Relaxed structures: Ag2Ga with Fe on 9 of 18 Ag sites and Zn on 1 of 9 Ga sites

The cell and atoms relaxed within their starting symmetry. The learned potential PET-MAD chose the sites of any additives.

The crystal (Ag9Fe9Ga8Zn), relaxed in r2SCAN:
27
Lattice="8.0733 0.1321 -0.036 -2.4106 7.4948 -0.0325 -2.6218 -3.531 6.5937" pbc="T T T"
Fe 3.2 0.155 0.184
Ag -0.749 2.893 0.335
Fe 3.755 5.214 0.32
Ag -1.338 5.667 0.635
Ag 2.102 2.784 0.834
Fe 5.964 0.606 0.873
Ga 0.441 0.688 1.196
Ga 2.135 6.414 2.001
Ga 5.502 3.894 2.096
Fe 4.219 1.523 2.364
Ag 0.265 4.262 2.514
Fe -0.898 -1.057 2.553
Ag 2.083 -0.454 2.848
Ag 3.123 4.15 3.006
Fe -1.08 1.827 3.06
Ga 1.465 2.093 3.439
Ga 5.563 0.288 4.204
Ga -1.562 5.136 4.306
Fe -2.803 2.748 4.554
Ag 3.693 -1.879 4.725
Fe 0.115 0.32 4.733
Ag 3.1 0.907 5.029
Ag -1.525 -2.104 5.241
Fe -0.086 3.215 5.267
Zn 2.486 3.445 5.569
Ga -1.497 1.516 6.425
Ga 1.857 -1.006 6.515
